Relaxed surfaces of CdBi2Se4 (Fd-3m)

Miller indices refer to the conventional cell with roughly a = 11.9 Å. A slab's termination, or an adsorbate's site, needn't be the most stable one. Unless it was free, the lattice is the bulk crystal's, which may come from another functional.

A (111) slab (16 Bi, 8 Cd and 32 Se atoms), relaxed in r2SCAN:
56
Lattice="8.4553 0 0 0 14.645 0 0 0 28.2675" pbc="T T F"
Bi 6.341 3.648 7.613
Se 2.114 8.771 8.613
Se 0.183 12.137 8.802
Se 4.045 12.137 8.802
Se 6.341 1.342 8.881
Cd 2.114 6.27 8.9
Se 4.295 4.75 9.048
Se 8.388 4.75 9.048
Se 6.341 8.466 8.984
Se 2.114 1.212 9.13
Cd 6.341 12.623 9.78
Bi 0.051 9.726 10.404
Bi 4.177 9.726 10.404
Bi 2.114 13.309 10.543
Bi 0.062 2.266 10.808
Bi 4.166 2.266 10.808
Bi 6.341 6.206 10.83
Se 2.114 10.886 12.2
Se 6.341 11.043 12.189
Se 4.25 7.386 12.348
Se 8.433 7.386 12.348
Se 6.341 3.664 12.359
Se 2.114 3.471 12.456
Se 0.082 14.58 12.453
Se 4.145 14.58 12.453
Cd 2.114 6.044 13.317
Cd 6.341 13.418 13.482
Bi 6.341 8.691 14.032
Bi 2.114 1.073 14.235
Cd 2.114 10.991 14.785
Cd 6.341 3.72 14.95
Se 6.341 6.292 15.811
Se 4.31 9.829 15.814
Se 8.373 9.829 15.814
Se 0.023 2.378 15.92
Se 4.205 2.378 15.92
Se 2.114 6.1 15.908
Se 2.114 13.365 16.078
Se 6.341 13.523 16.067
Bi 2.114 3.558 17.438
Bi 4.289 7.498 17.46
Bi 8.394 7.498 17.46
Bi 6.341 11.1 17.724
Bi 4.279 0.037 17.864
Bi 8.404 0.037 17.864
Cd 2.114 11.785 18.488
Se 6.341 8.552 19.137
Se 0.067 5.014 19.22
Se 4.161 5.014 19.22
Se 2.114 1.298 19.283
Cd 6.341 3.494 19.368
Se 2.114 8.422 19.386
Se 4.41 12.271 19.465
Se 8.273 12.271 19.465
Se 6.341 0.993 19.654
Bi 2.114 6.115 20.655

A (111) slab (8 Bi, 4 Cd and 16 Se atoms), relaxed in r2SCAN with the first 11 atoms held:
28
Lattice="8.4553 0 0 -4.2277 7.3225 0 0 0 27.4045" pbc="T T F"
Se 2.114 3.661 12.322
Se 4.298 0.04 12.379
Se 8.385 0.04 12.379
Se 6.341 3.58 12.379
Cd -2.114 6.102 13.271
Bi 6.341 1.22 14.134
Cd 2.114 3.661 14.997
Se -0.07 2.4 15.888
Se 4.298 2.4 15.888
Se -2.114 6.102 15.945
Se 2.114 6.183 15.888
Bi 2.114 3.661 7.375
Cd -2.114 6.102 8.626
Se 2.114 1.379 8.821
Se 0.137 4.802 8.821
Se 4.09 4.802 8.821
Se 6.341 1.22 9.101
Bi -0.07 2.4 10.754
Bi 4.298 2.4 10.754
Bi 2.114 6.183 10.754
Bi -2.114 3.68 17.738
Bi -4.212 7.313 17.738
Bi -0.016 7.313 17.738
Cd 2.114 3.661 18.848
Se 6.341 1.22 19.25
Se 2.114 1.099 19.318
Se -0.105 4.943 19.318
Se 4.333 4.943 19.318

A (310) slab (24 Bi, 12 Cd and 48 Se atoms), relaxed in r2SCAN with the first 28 atoms held:
84
Lattice="11.9576 0 0 0 18.9066 0 0 0 24.9526" pbc="T T F"
Bi 5.979 0 11.043
Se 3.039 0.063 11.011
Bi 0 9.453 11.043
Se 2.94 9.516 11.011
Se 9.018 9.391 11.074
Se 8.919 18.844 11.074
Se 5.929 2.805 11.925
Se 0.05 12.258 11.925
Bi 2.989 2.836 11.988
Cd 4.484 7.563 11.988
Bi 2.989 12.289 11.988
Cd 1.495 17.016 11.988
Se 0.05 2.867 12.051
Se 5.929 12.321 12.051
Bi 0 5.672 12.933
Se 9.018 5.735 12.902
Bi 5.979 15.125 12.933
Se 8.919 15.188 12.902
Se 2.94 5.609 12.965
Se 3.039 15.063 12.965
Se 11.908 8.477 13.816
Se 6.028 17.93 13.816
Cd 7.474 3.781 13.879
Se 6.028 8.539 13.941
Bi 8.968 8.508 13.879
Cd 10.463 13.235 13.879
Bi 8.968 17.961 13.879
Se 11.908 17.993 13.941
Se 2.994 7.712 7.141
Se 2.984 17.165 7.141
Se 8.926 7.687 7.421
Se 9.011 17.14 7.421
Bi 6.26 7.884 7.56
Bi 11.676 17.337 7.56
Se 0.051 1.014 8.152
Se 5.928 10.467 8.152
Bi 2.981 0.69 8.312
Bi 2.998 10.143 8.312
Se 5.956 0.911 8.373
Se 0.022 10.365 8.373
Se 8.924 3.815 8.931
Cd 2.22 6.097 8.932
Se 9.012 13.269 8.931
Cd 3.758 15.55 8.932
Bi 6.166 3.526 9.262
Se 3.062 3.702 9.298
Bi 11.77 12.98 9.262
Se 2.916 13.155 9.298
Bi 8.998 6.545 9.871
Bi 8.938 15.998 9.871
Se 6.024 6.622 10.021
Se 11.912 16.075 10.021
Cd 10.396 1.957 10.091
Cd 7.541 11.41 10.091
Se 11.947 6.689 10.191
Se 5.99 16.142 10.191
Se 2.884 1.998 14.855
Se 3.095 11.451 14.855
Se 8.949 1.794 14.956
Bi 0.038 1.92 15.004
Se 8.987 11.247 14.956
Bi 5.941 11.373 15.004
Bi 3.223 4.909 15.634
Bi 2.756 14.363 15.634
Cd 4.357 0.093 15.759
Se 0.155 4.795 15.774
Cd 1.622 9.546 15.759
Se 5.824 14.249 15.774
Se 6.009 4.724 15.869
Se 11.927 14.177 15.869
Bi 5.821 7.623 16.535
Bi 0.157 17.076 16.535
Cd 11.557 7.187 16.597
Cd 6.379 16.64 16.597
Se 3.055 7.478 16.77
Se 8.865 7.613 16.76
Se 2.923 16.932 16.77
Se 9.071 17.067 16.76
Bi 8.756 0.735 17.475
Se 11.805 0.838 17.548
Bi 9.181 10.188 17.475
Se 6.131 10.292 17.548
Se 5.981 0.001 17.818
Se 11.956 9.454 17.818

A (100) slab (16 Bi, 8 Cd and 32 Se atoms), relaxed in r2SCAN with the first 26 atoms held:
56
Lattice="8.4553 0 0 0 16.9106 0 0 0 26.4176" pbc="T T F"
Bi 0 0 11.714
Se 2.044 2.114 11.665
Se 6.412 2.114 11.665
Bi 0 4.228 11.714
Bi 0 8.455 11.714
Se 2.044 10.569 11.665
Se 6.412 10.569 11.665
Bi 0 12.683 11.714
Se 2.044 6.341 11.764
Se 6.412 6.341 11.764
Se 2.044 14.797 11.764
Se 6.412 14.797 11.764
Cd 4.228 2.114 13.209
Cd 4.228 10.569 13.209
Se 0 4.298 14.654
Bi 2.114 6.341 14.704
Bi 6.341 6.341 14.704
Se 0 8.385 14.654
Se 0 12.753 14.654
Bi 2.114 14.797 14.704
Bi 6.341 14.797 14.704
Se 0 16.841 14.654
Se 4.228 4.298 14.753
Se 4.228 8.385 14.753
Se 4.228 12.753 14.753
Se 4.228 16.841 14.753
Se 4.228 4.264 8.604
Se 4.228 8.419 8.604
Se 4.228 0.115 8.665
Se 4.228 12.567 8.665
Se 0 0.312 8.769
Se 0 12.371 8.769
Cd 0 14.797 8.76
Bi 2.284 2.279 8.918
Bi 6.171 2.279 8.918
Se 0 4.118 8.899
Se 0 8.565 8.899
Bi 2.284 10.404 8.918
Bi 6.171 10.404 8.918
Cd 4.228 14.797 10.032
Cd 4.228 6.341 10.243
Cd 0 2.164 16.274
Cd 0 10.519 16.274
Bi 4.228 0.465 17.487
Bi 4.228 4.358 17.526
Bi 4.228 8.325 17.526
Bi 4.228 12.218 17.487
Se 2.185 6.341 17.555
Se 6.27 6.341 17.555
Se 2.429 14.797 17.611
Se 6.027 14.797 17.611
Cd 0 14.797 17.669
Se 2.156 2.22 17.791
Se 6.299 2.22 17.791
Se 2.156 10.463 17.791
Se 6.299 10.463 17.791

A (211) slab (20 Bi, 10 Cd and 40 Se atoms), relaxed in r2SCAN with the first 20 atoms held:
70
Lattice="8.4553 0 0 0 20.7112 0 0 0 26.745" pbc="T T F"
Se 4.298 15.562 12.112
Se 8.385 15.562 12.112
Se 0.07 5.149 12.193
Se 4.158 5.149 12.193
Bi 0 10.356 12.152
Bi 4.228 10.356 12.152
Se 6.341 12.053 13.292
Se 2.114 1.812 13.373
Bi 2.114 6.904 13.373
Se 2.114 11.996 13.373
Cd 2.114 14.67 13.373
Bi 6.341 17.259 13.373
Cd 2.114 19.848 13.373
Se 6.341 1.755 13.453
Bi 0 3.452 14.593
Bi 4.228 3.452 14.593
Se 0.07 8.658 14.553
Se 4.158 8.658 14.553
Se 4.298 18.957 14.633
Se 8.385 18.957 14.633
Se 8.203 8.021 7.102
Bi 4.536 5.3 7.153
Se 4.219 7.999 7.321
Bi 6.393 9.437 8.29
Se 2.123 4.976 8.378
Cd 1.806 7.664 8.617
Se 2.094 15.474 8.606
Se 6.329 15.483 8.587
Se 6.455 4.502 8.708
Bi 2.069 0.047 9.044
Se 0.076 1.711 9.645
Se 4.127 1.698 9.554
Se 8.272 11.879 9.638
Se 4.341 11.911 9.671
Cd 2.075 13.154 9.776
Bi 4.243 16.971 9.78
Bi 8.421 16.967 9.778
Bi 2.167 3.568 10.809
Cd 6.34 5.926 10.827
Bi 6.316 13.562 10.77
Cd 6.311 0.797 10.933
Se 6.358 8.594 10.932
Se 6.321 18.834 10.946
Se 2.099 8.69 11.041
Se 2.102 18.862 10.98
Se 2.099 5.117 15.704
Se 6.358 5.214 15.813
Cd 6.311 13.01 15.812
Se 2.102 15.656 15.765
Se 6.321 15.685 15.799
Cd 6.34 7.882 15.918
Bi 2.167 10.24 15.936
Bi 6.316 0.246 15.975
Cd 2.075 0.653 16.969
Bi 4.243 17.548 16.965
Bi 8.421 17.552 16.967
Se 4.341 1.897 17.074
Se 8.272 1.928 17.107
Se 0.076 12.096 17.1
Se 4.127 12.11 17.191
Bi 2.069 13.761 17.701
Se 6.455 9.306 18.037
Cd 1.806 6.144 18.128
Se 2.094 19.045 18.139
Se 6.329 19.035 18.158
Se 2.123 8.831 18.368
Bi 6.393 4.37 18.455
Se 4.219 5.808 19.424
Se 8.203 5.787 19.643
Bi 4.536 8.507 19.592

A (311) slab (12 Bi, 6 Cd and 24 Se atoms), relaxed in r2SCAN with the first 18 atoms held:
42
Lattice="8.4553 0 0 -4.2277 14.0215 0 0 0 25.2761" pbc="T T F"
Se 0.07 1.296 10.835
Se 4.158 1.296 10.835
Se -2.114 8.37 10.865
Se 2.114 8.328 10.955
Cd 6.341 5.736 11.331
Bi 2.114 3.187 11.781
Bi 0 10.197 11.781
Bi 4.228 10.197 11.781
Cd 6.341 0.637 12.232
Se -2.114 12.067 12.608
Se 0.07 5.078 12.728
Se 4.158 5.078 12.728
Se 2.114 12.025 12.698
Bi 2.114 7.011 13.584
Se 0.07 8.944 14.441
Se 4.158 8.944 14.441
Se 2.114 1.996 14.471
Se 6.341 1.954 14.56
Se 4.212 7.704 7.07
Se 6.417 0.786 7.166
Se 2.095 0.742 7.426
Bi -2.483 9.208 8.203
Bi -0.081 2.373 8.315
Bi 4.349 2.612 8.403
Cd 2.105 12.657 8.497
Se 6.299 4.533 8.998
Se 4.414 11.372 8.974
Se 2.169 4.353 9.095
Se -0.032 11.384 9.055
Cd 3.116 6.733 9.15
Bi -1.986 13.322 9.778
Cd -2.128 7.624 14.915
Cd -2.059 13.388 14.947
Bi 4.233 4.081 15.338
Bi 1.912 11.249 15.4
Bi 0.109 3.866 15.562
Se 2.176 5.773 16.199
Se 4.145 12.72 16.36
Se 0.026 12.763 16.438
Se 6.317 5.599 16.454
Bi 6.801 0.795 17.012
Se 0.208 2.464 17.913

A (100) slab (16 Bi, 8 Cd and 32 Se atoms), relaxed in r2SCAN:
56
Lattice="8.4553 0 0 0 16.9106 0 0 0 26.5166" pbc="T T F"
Se 0 4.336 7.054
Se 0 8.346 7.054
Se 4.228 4.211 7.301
Bi 2.078 6.341 7.295
Bi 6.378 6.341 7.295
Se 4.228 8.472 7.301
Cd 0 3.125 9.276
Cd 0 9.558 9.276
Bi 4.228 4.086 9.973
Se 2.176 6.341 10.014
Se 6.279 6.341 10.014
Bi 4.228 8.597 9.973
Se 2.168 2.102 10.33
Se 6.287 2.102 10.33
Se 2.168 10.581 10.33
Se 6.287 10.581 10.33
Se 2.186 14.797 10.322
Se 6.269 14.797 10.322
Bi 4.228 12.878 10.547
Bi 4.228 16.716 10.547
Cd 0 6.341 11.505
Cd 0 14.797 11.91
Se 4.228 0.193 13.226
Se 4.228 4.344 13.242
Se 4.228 8.339 13.242
Se 4.228 12.49 13.226
Se 0 0.193 13.291
Bi 2.114 2.414 13.258
Bi 6.341 2.414 13.258
Se 0 4.344 13.275
Se 0 8.339 13.275
Bi 2.114 10.269 13.258
Bi 6.341 10.269 13.258
Se 0 12.49 13.291
Cd 4.228 14.797 14.606
Cd 4.228 6.341 15.012
Bi 0 12.878 15.969
Bi 0 16.716 15.969
Se 2.06 2.102 16.187
Se 6.396 2.102 16.187
Se 2.06 10.581 16.187
Se 6.396 10.581 16.187
Se 2.041 14.797 16.195
Se 6.414 14.797 16.195
Bi 0 4.086 16.543
Se 2.051 6.341 16.503
Se 6.404 6.341 16.503
Bi 0 8.597 16.543
Cd 4.228 3.125 17.241
Cd 4.228 9.558 17.241
Se 0 4.211 19.215
Bi 2.15 6.341 19.221
Bi 6.305 6.341 19.221
Se 0 8.472 19.215
Se 4.228 4.336 19.462
Se 4.228 8.346 19.462
